Relaxed structures: I4/mmm TiAl3(101) on P21/c ZrO2(11-1)

5 cells of TiAl3(101) on 2 of ZrO2(11-1), with [1-3-1] along [011]; the film is strained by +4.3% and −4.5% in the plane and +0.7% along its normal. The learned potential PET-MAD placed the film on the substrate, for up to three pairs of terminations. DFT then relaxed up to 6 Å on each side of the interface, with the rest of the substrate held and the rest of the film rigid, and the same atoms of each slab alone.

The interface (60 Al, 96 O, 20 Ti and 48 Zr atoms), relaxed in r2SCAN+rVV10:
224
Lattice="-3.5234 6.5664 0 -10.0237 -6.5664 0 0 0 46.08" pbc="T T F"
O -9.142 2.139 6.84
O -2.369 2.139 6.84
O -8.614 -5.296 7.288
O -5.364 1.271 7.288
O -10.65 -2.058 7.376
O -3.877 -2.058 7.376
Zr -10.639 -4.336 7.731
Zr -7.389 2.23 7.731
O -7.541 0.115 7.768
O -0.767 0.114 7.768
O -6.901 -2.271 7.989
Zr -12.287 -0.677 8.007
Zr -5.513 -0.677 8.007
O -3.651 4.295 7.989
Zr -7.011 -4.33 8.271
Zr -8.863 -1.386 8.286
Zr -3.761 2.236 8.271
Zr -5.613 5.181 8.286
O -10.312 0.074 8.802
O -3.539 0.074 8.802
O -9.016 -3.369 8.986
O -5.765 3.197 8.986
O -8.569 2.363 9.337
O -1.796 2.363 9.337
O -12.534 -0.39 9.976
O -5.76 -0.39 9.976
O -8.558 -1.11 10.368
O -1.785 -1.11 10.368
O -7.254 -4.532 10.562
O -4.004 2.034 10.562
Zr -10.557 -0.174 10.907
Zr -3.783 -0.174 10.907
Zr -8.777 -3.167 11.143
O -10.744 -2.225 11.056
O -3.971 -2.225 11.056
Zr -5.526 3.399 11.143
Zr -8.818 2.778 11.33
Zr -2.045 2.778 11.33
O -10.101 -4.715 11.459
O -6.851 1.851 11.459
Zr -7.059 -0.171 11.601
Zr -0.286 -0.171 11.601
O -6.802 -2.378 11.923
O -3.552 4.189 11.923
O -9.05 0.752 12.106
O -2.276 0.752 12.106
O -11.871 -0.037 12.483
O -5.097 -0.037 12.483
O -8.996 -2.746 13.168
O -5.746 3.821 13.168
O -8.567 3.032 13.545
O -1.794 3.032 13.545
O -7.288 -0.396 13.736
O -4.038 6.17 13.736
Zr -7.034 -2.611 14.067
Zr -3.783 3.955 14.067
O -7.235 -4.647 14.222
O -3.984 1.919 14.222
Zr -8.795 1.017 14.33
Zr -2.022 1.017 14.33
Zr -12.072 0.35 14.488
Zr -5.298 0.351 14.488
O -10.109 -0.552 14.596
O -3.336 -0.552 14.596
Zr -10.31 -2.588 14.751
Zr -7.06 3.979 14.751
O -10.056 -4.803 15.083
O -6.805 1.763 15.083
O -12.3 -1.665 15.273
O -5.526 -1.665 15.273
O -8.347 -2.454 15.65
O -5.097 4.113 15.65
O -8.996 1.404 16.335
O -2.223 1.404 16.335
O -11.817 0.616 16.712
O -5.044 0.616 16.712
O -10.538 -2.813 16.902
O -7.288 3.754 16.902
Zr -10.284 -5.028 17.233
Zr -7.034 1.539 17.233
O -7.235 -0.497 17.389
O -3.984 6.069 17.389
Zr -12.045 -1.4 17.497
Zr -5.272 -1.4 17.497
Zr -8.549 -2.066 17.655
Zr -5.298 4.5 17.655
O -6.586 -2.969 17.763
O -3.336 3.598 17.763
Zr -10.31 1.562 17.918
Zr -3.537 1.562 17.918
O -10.056 -0.653 18.249
O -3.282 -0.653 18.249
O -8.777 -4.082 18.439
O -5.526 2.485 18.439
O -8.347 1.696 18.817
O -1.574 1.696 18.817
O -12.246 -1.013 19.501
O -5.473 -1.012 19.501
O -8.293 -1.79 19.869
O -5.032 4.763 19.877
O -10.55 1.344 20.066
O -3.767 1.348 20.077
Zr -10.25 -0.877 20.374
Zr -3.52 -0.882 20.405
O -10.483 -2.925 20.499
O -7.229 3.646 20.501
Zr -8.545 -3.807 20.676
Zr -5.272 2.765 20.698
Zr -8.565 2.1 20.807
Zr -1.779 2.085 20.827
O -9.818 -5.396 20.974
O -6.569 1.205 20.991
Zr -6.794 -0.831 21.083
Zr -3.538 5.694 21.064
O -6.566 -3.046 21.402
O -3.28 3.502 21.445
O -8.78 0.094 21.566
O -1.995 0.056 21.592
O -11.546 -0.82 21.977
O -4.82 -0.797 21.996
O -8.75 -3.344 22.686
O -5.509 3.303 22.694
O -1.485 2.36 22.997
O -8.298 2.468 22.978
O -7.031 -0.898 23.245
O -3.727 5.489 23.217
Zr -6.817 -3.292 23.526
O -3.782 1.317 23.484
O -10.455 1.222 23.617
Zr -3.474 3.299 23.592
Zr -1.708 0.352 23.785
Zr -11.717 -0.384 23.901
Zr -8.467 0.515 23.886
Zr -5.115 -0.158 23.965
O -3.126 -1.06 24.23
Zr -6.913 3.479 24.2
O -9.703 -1.18 24.346
Zr -10.079 -3.388 24.371
O -9.632 -5.524 24.56
O -5.359 -2.173 24.687
O -6.525 1.369 24.714
O -11.943 -2.319 24.767
O -8.059 -3.236 25.173
O -4.938 3.532 25.262
Al -5.318 1.941 26.15
Al -9.133 -1.123 26.176
Al -9.611 -6.192 26.335
Al -5.531 -2.854 26.369
Al -2.257 1.285 26.397
Ti -4.969 5.025 26.789
Ti -11.55 -2.446 26.941
Ti -7.949 1.255 26.865
Ti -8.159 -3.689 27.043
Ti -4.392 -0.206 27.233
Al -10.665 0.243 27.773
Al -6.991 -1.242 27.907
Al -7.063 3.776 27.934
Al -3.678 2.647 28.111
Al -10.419 -4.766 28.199
Al -6.048 -3.894 28.789
Al -9.5 -2.275 28.816
Al -6.074 1.307 28.799
Al -2.979 5.425 28.778
Al -2.526 0.088 28.909
Al -8.53 0.21 29.626
Al -5.024 -1.185 29.738
Al -5.205 4.091 29.749
Al -8.368 -4.97 29.76
Al -1.842 2.993 29.873
Ti -7.44 -2.334 30.572
Ti -10.93 -0.956 30.569
Ti -4.121 1.566 30.617
Ti -7.542 2.856 30.565
Ti -0.685 0.351 30.676
Al -9.792 -3.522 31.494
Al -3.073 -0.961 31.52
Al -6.519 0.331 31.466
Al -9.895 1.673 31.487
Al -3.237 4.356 31.549
Al -5.454 -2.187 32.386
Al -8.868 -0.874 32.386
Al -12.282 0.439 32.386
Al -2.149 1.753 32.386
Al -5.563 3.066 32.386
Al -7.837 -3.453 33.261
Al -11.251 -2.14 33.261
Al -4.532 0.487 33.261
Al -7.947 1.8 33.261
Al -4.642 5.74 33.261
Ti -10.201 -4.706 34.14
Ti -3.482 -2.079 34.14
Ti -6.896 -0.766 34.14
Ti -10.31 0.547 34.14
Ti -3.591 3.174 34.14
Al -5.837 -3.319 35.019
Al -9.251 -2.006 35.019
Al -12.665 -0.692 35.019
Al -2.532 0.621 35.019
Al -5.946 1.934 35.019
Al -8.212 -4.571 35.885
Al -11.626 -3.258 35.885
Al -4.907 -0.632 35.885
Al -8.321 0.682 35.885
Al -5.017 4.622 35.885
Al -7.277 -1.879 36.755
Al -10.691 -0.566 36.755
Al -0.558 0.747 36.755
Al -3.972 2.061 36.755
Al -7.386 3.374 36.755
Ti -9.647 -3.134 37.666
Ti -2.928 -0.508 37.666
Ti -6.342 0.805 37.666
Ti -9.756 2.119 37.666
Ti -3.038 4.745 37.666
Al -5.242 -1.67 38.545
Al -8.656 -0.357 38.545
Al -12.07 0.956 38.545
Al -1.937 2.27 38.545
Al -5.351 3.583 38.545
Al -7.554 -2.691 39.279
Al -10.968 -1.378 39.279
Al -0.835 -0.064 39.279
Al -4.249 1.249 39.279
Al -7.663 2.562 39.279

The strained slab of I4/mmm TiAl3(101) alone (60 Al and 20 Ti atoms), relaxed in r2SCAN+rVV10:
80
Lattice="-3.5234 6.5664 0 -10.0237 -6.5664 0 0 0 26.88" pbc="T T F"
Al -5.671 -2.683 6.886
Al -9.085 -1.37 6.886
Al -12.5 -0.057 6.886
Al -2.367 1.257 6.886
Al -5.781 2.57 6.886
Ti -8.014 -3.815 7.711
Ti -11.428 -2.502 7.711
Ti -4.709 0.125 7.711
Ti -8.123 1.438 7.711
Ti -4.818 5.378 7.711
Al -10.373 -5.059 8.56
Al -7.068 -1.119 8.56
Al -10.482 0.194 8.56
Al -3.763 2.82 8.56
Al -7.177 4.134 8.56
Al -6.024 -3.69 9.49
Al -9.438 -2.377 9.49
Al -12.853 -1.063 9.49
Al -2.72 0.25 9.49
Al -6.134 1.563 9.49
Al -8.402 -4.949 10.367
Al -5.098 -1.009 10.367
Al -8.512 0.304 10.367
Al -1.793 2.93 10.367
Al -5.207 4.244 10.367
Ti -7.457 -2.25 11.276
Ti -10.871 -0.937 11.276
Ti -0.738 0.376 11.276
Ti -4.152 1.69 11.276
Ti -7.566 3.003 11.276
Al -9.823 -3.507 12.149
Al -3.104 -0.881 12.149
Al -6.518 0.432 12.149
Al -9.932 1.746 12.149
Al -3.213 4.372 12.149
Al -5.468 -2.12 13.041
Al -8.882 -0.807 13.041
Al -12.297 0.506 13.041
Al -2.163 1.819 13.041
Al -5.578 3.133 13.041
Al -7.852 -3.386 13.916
Al -11.266 -2.073 13.916
Al -4.547 0.554 13.916
Al -7.961 1.867 13.916
Al -4.656 5.807 13.916
Ti -10.215 -4.639 14.795
Ti -3.496 -2.012 14.795
Ti -6.91 -0.699 14.795
Ti -10.324 0.614 14.795
Ti -3.605 3.241 14.795
Al -5.851 -3.252 15.673
Al -9.265 -1.939 15.673
Al -12.68 -0.626 15.673
Al -2.547 0.688 15.673
Al -5.961 2.001 15.673
Al -8.226 -4.505 16.54
Al -11.64 -3.191 16.54
Al -4.922 -0.565 16.54
Al -8.336 0.749 16.54
Al -5.031 4.688 16.54
Al -7.291 -1.812 17.41
Al -10.705 -0.499 17.41
Al -0.572 0.814 17.41
Al -3.986 2.127 17.41
Al -7.4 3.441 17.41
Ti -9.661 -3.068 18.321
Ti -2.942 -0.441 18.321
Ti -6.357 0.872 18.321
Ti -9.771 2.186 18.321
Ti -3.052 4.812 18.321
Al -8.561 -5.543 19.2
Al -5.256 -1.603 19.2
Al -8.67 -0.29 19.2
Al -1.952 2.337 19.2
Al -5.366 3.65 19.2
Al -7.568 -2.624 19.934
Al -10.982 -1.311 19.934
Al -0.849 0.003 19.934
Al -4.263 1.316 19.934
Al -7.678 2.629 19.934

The interface (60 Al, 96 O, 20 Ti and 48 Zr atoms), relaxed in r2SCAN+rVV10:
224
Lattice="-3.5234 6.5664 0 -10.0237 -6.5664 0 0 0 46.08" pbc="T T F"
O -9.142 2.139 6.683
O -2.369 2.139 6.683
O -8.614 -5.296 7.13
O -5.364 1.271 7.13
O -10.65 -2.058 7.218
O -3.877 -2.058 7.218
Zr -10.639 -4.336 7.574
O -7.541 0.115 7.611
O -0.767 0.114 7.611
Zr -7.389 2.23 7.574
O -6.901 -2.271 7.831
Zr -12.287 -0.677 7.85
Zr -5.513 -0.677 7.85
O -3.651 4.295 7.831
Zr -7.011 -4.33 8.113
Zr -8.863 -1.386 8.129
Zr -3.761 2.236 8.113
Zr -5.613 5.181 8.129
O -10.312 0.074 8.645
O -3.539 0.074 8.645
O -9.016 -3.369 8.828
O -5.765 3.197 8.828
O -8.569 2.363 9.18
O -1.796 2.363 9.18
O -12.534 -0.39 9.818
O -5.76 -0.39 9.818
O -8.558 -1.11 10.21
O -1.785 -1.11 10.21
O -7.254 -4.532 10.405
O -4.004 2.034 10.405
Zr -10.557 -0.174 10.749
Zr -3.783 -0.174 10.749
O -10.744 -2.225 10.898
O -3.971 -2.225 10.898
Zr -8.777 -3.167 10.986
Zr -5.526 3.399 10.986
Zr -8.818 2.778 11.172
Zr -2.045 2.778 11.172
O -10.101 -4.715 11.301
O -6.851 1.851 11.301
Zr -7.059 -0.171 11.443
Zr -0.286 -0.171 11.443
O -6.802 -2.378 11.766
O -3.552 4.189 11.766
O -9.05 0.752 11.948
O -2.276 0.752 11.948
O -11.871 -0.037 12.326
O -5.097 -0.037 12.326
O -8.996 -2.746 13.01
O -5.746 3.821 13.01
O -8.567 3.032 13.388
O -1.794 3.032 13.388
O -7.288 -0.396 13.578
O -4.038 6.17 13.578
Zr -7.034 -2.611 13.909
Zr -3.783 3.955 13.909
O -7.235 -4.647 14.065
O -3.984 1.919 14.065
Zr -8.795 1.017 14.172
Zr -2.022 1.017 14.172
Zr -12.072 0.35 14.331
Zr -5.298 0.351 14.331
O -10.109 -0.552 14.438
O -3.336 -0.552 14.438
Zr -10.31 -2.588 14.594
Zr -7.06 3.979 14.594
O -10.056 -4.803 14.925
O -6.805 1.763 14.925
O -12.3 -1.665 15.115
O -5.526 -1.665 15.115
O -8.347 -2.454 15.493
O -5.097 4.113 15.493
O -8.996 1.404 16.177
O -2.223 1.404 16.177
O -11.817 0.616 16.555
O -5.044 0.616 16.555
O -10.538 -2.813 16.745
O -7.288 3.754 16.745
Zr -10.284 -5.028 17.076
Zr -7.034 1.539 17.076
O -7.235 -0.497 17.232
O -3.984 6.069 17.232
Zr -12.045 -1.4 17.339
Zr -5.272 -1.4 17.339
Zr -8.549 -2.066 17.497
Zr -5.298 4.5 17.497
O -6.586 -2.969 17.605
O -3.336 3.598 17.605
Zr -10.31 1.562 17.761
Zr -3.537 1.562 17.761
O -10.056 -0.653 18.092
O -3.282 -0.653 18.092
O -8.777 -4.082 18.282
O -5.526 2.485 18.282
O -8.347 1.696 18.66
O -1.574 1.696 18.66
O -12.246 -1.013 19.344
O -5.473 -1.012 19.344
O -8.281 -1.801 19.712
O -5.071 4.792 19.716
O -10.54 1.323 19.918
O -3.775 1.327 19.909
Zr -10.268 -0.884 20.241
Zr -3.518 -0.886 20.223
O -10.501 -2.917 20.303
O -7.239 3.633 20.347
Zr -8.521 -3.821 20.498
Zr -5.315 2.749 20.529
Zr -1.807 2.129 20.638
Zr -8.551 2.068 20.695
O -9.843 -5.37 20.825
O -6.56 1.154 20.818
Zr -3.546 5.706 20.887
Zr -6.792 -0.891 20.951
O -3.365 3.498 21.215
O -6.513 -3.075 21.267
O -8.759 0.042 21.449
O -2.011 0.092 21.466
O -11.619 -0.817 21.818
O -4.755 -0.806 21.865
O -8.76 -3.184 22.411
O -5.558 3.208 22.566
O -1.608 2.466 22.803
O -8.245 2.355 22.861
O -3.808 5.481 23.026
O -6.978 -1.064 23.096
O -10.549 1.262 23.276
Zr -3.616 3.279 23.4
Zr -6.729 -3.293 23.451
Zr -1.655 0.423 23.539
O -3.659 1.206 23.538
Zr -11.882 -0.208 23.739
Zr -8.53 0.357 23.692
Zr -4.984 -0.343 23.817
Zr -10.093 -3.157 23.934
O -9.91 -1.104 24.003
O -9.854 -5.361 24.102
Zr -6.827 3.184 24.292
O -2.877 -1.101 24.444
O -6.4 1.079 24.422
O -12.119 -2.274 24.574
O -5.16 -2.279 24.65
O -8.215 -3.267 24.86
O -4.814 3.316 25.054
Al -2.486 -0.859 26.276
Al -6.148 0.808 26.284
Al -9.019 1.643 26.327
Al -12.321 -2.093 26.367
Al -8.713 -3.63 26.517
Al -5.04 -1.89 26.772
Al -4.79 3.279 26.905
Al -7.982 -0.901 27.097
Al -1.29 1.961 27.12
Al -11.374 0.482 27.193
Ti -3.799 0.801 27.938
Ti -3.814 5.996 27.968
Ti -10.287 -1.992 28.096
Ti -7.161 2.264 28.13
Ti -6.853 -3.279 28.245
Al -2.774 3.423 28.842
Al -6.218 4.791 28.829
Al -9.381 0.704 28.949
Al -9.327 -4.545 28.971
Al -6.071 -0.475 28.953
Al -1.74 0.852 29.746
Al -11.824 -0.512 29.793
Al -5.111 2.217 29.788
Al -4.966 -2.996 29.921
Al -8.387 -1.807 29.875
Al -4.197 4.87 30.637
Al -7.353 -4.402 30.723
Al -10.808 -3.053 30.683
Al -4.068 -0.363 30.677
Al -7.473 0.941 30.731
Ti -9.753 -5.614 31.564
Ti -6.431 -1.638 31.607
Ti -9.846 -0.363 31.595
Ti -3.132 2.291 31.566
Ti -6.519 3.615 31.59
Al -8.79 -2.9 32.479
Al -12.204 -1.586 32.479
Al -2.071 -0.273 32.479
Al -5.485 1.04 32.479
Al -8.899 2.354 32.479
Al -11.17 -4.168 33.358
Al -4.451 -1.542 33.358
Al -7.865 -0.228 33.358
Al -11.279 1.085 33.358
Al -4.56 3.711 33.358
Al -6.834 -2.807 34.233
Al -10.248 -1.494 34.233
Al -3.53 1.132 34.233
Al -6.944 2.446 34.233
Al -3.639 6.386 34.233
Ti -9.187 -4.038 35.112
Ti -2.468 -1.412 35.112
Ti -5.882 -0.098 35.112
Ti -9.296 1.215 35.112
Ti -2.577 3.841 35.112
Al -4.826 -2.661 35.999
Al -8.24 -1.348 35.999
Al -11.654 -0.035 35.999
Al -1.521 1.278 35.999
Al -4.935 2.592 35.999
Al -7.209 -3.936 36.868
Al -10.623 -2.623 36.868
Al -3.904 0.003 36.868
Al -7.319 1.317 36.868
Al -4.014 5.256 36.868
Al -9.594 -5.204 37.795
Al -6.289 -1.265 37.795
Al -9.704 0.049 37.795
Al -2.985 2.675 37.795
Al -6.399 3.989 37.795
Ti -8.631 -2.488 38.64
Ti -12.045 -1.175 38.64
Ti -1.912 0.138 38.64
Ti -5.326 1.451 38.64
Ti -8.741 2.765 38.64
Al -10.982 -3.65 39.453
Al -4.263 -1.024 39.453
Al -7.677 0.29 39.453
Al -11.091 1.603 39.453
Al -4.372 4.229 39.453

The strained slab of I4/mmm TiAl3(101) alone (60 Al and 20 Ti atoms), relaxed in r2SCAN+rVV10:
80
Lattice="-3.5234 6.5664 0 -10.0237 -6.5664 0 0 0 26.88" pbc="T T F"
Al -9.111 -3.766 6.928
Al -2.393 -1.147 6.928
Al -5.807 0.168 6.929
Al -9.223 1.478 6.929
Al -2.504 4.106 6.929
Al -4.692 -2.153 7.656
Al -8.105 -0.84 7.656
Al -11.523 0.476 7.656
Al -1.385 1.787 7.656
Al -4.802 3.099 7.656
Ti -7.014 -3.31 8.522
Ti -10.43 -1.995 8.521
Ti -3.709 0.63 8.521
Ti -7.125 1.943 8.521
Ti -3.82 5.882 8.522
Al -9.383 -4.555 9.46
Al -6.078 -0.617 9.46
Al -9.493 0.696 9.46
Al -2.774 3.323 9.46
Al -6.188 4.637 9.46
Al -5.038 -3.201 10.307
Al -8.452 -1.888 10.307
Al -11.867 -0.574 10.307
Al -1.733 0.739 10.307
Al -5.148 2.051 10.307
Al -7.399 -4.419 11.197
Al -10.814 -3.106 11.197
Al -4.094 -0.479 11.197
Al -7.509 0.833 11.197
Al -4.204 4.774 11.197
Ti -9.765 -5.673 12.072
Ti -6.46 -1.734 12.072
Ti -9.874 -0.42 12.072
Ti -3.155 2.206 12.072
Ti -6.569 3.519 12.072
Al -8.815 -2.971 12.964
Al -12.229 -1.658 12.964
Al -2.096 -0.345 12.964
Al -5.51 0.969 12.964
Al -8.924 2.282 12.964
Al -11.195 -4.24 13.843
Al -4.477 -1.614 13.843
Al -7.891 -0.3 13.843
Al -11.305 1.013 13.843
Al -4.586 3.64 13.843
Al -6.86 -2.879 14.718
Al -10.274 -1.566 14.718
Al -3.555 1.061 14.718
Al -6.969 2.374 14.718
Al -3.664 6.314 14.718
Ti -9.212 -4.11 15.597
Ti -2.494 -1.484 15.597
Ti -5.908 -0.17 15.597
Ti -9.322 1.143 15.597
Ti -2.603 3.77 15.597
Al -4.851 -2.733 16.484
Al -8.265 -1.42 16.484
Al -11.679 -0.107 16.484
Al -1.547 1.207 16.484
Al -4.961 2.52 16.484
Al -7.235 -4.008 17.353
Al -10.649 -2.695 17.353
Al -3.93 -0.068 17.353
Al -7.344 1.245 17.353
Al -4.039 5.185 17.353
Al -9.62 -5.276 18.28
Al -6.315 -1.336 18.28
Al -9.729 -0.023 18.28
Al -3.01 2.604 18.28
Al -6.424 3.917 18.28
Ti -8.657 -2.56 19.125
Ti -12.071 -1.247 19.125
Ti -1.938 0.066 19.125
Ti -5.352 1.38 19.125
Ti -8.766 2.693 19.125
Al -11.007 -3.722 19.938
Al -4.288 -1.096 19.938
Al -7.702 0.218 19.938
Al -11.117 1.531 19.938
Al -4.398 4.158 19.938
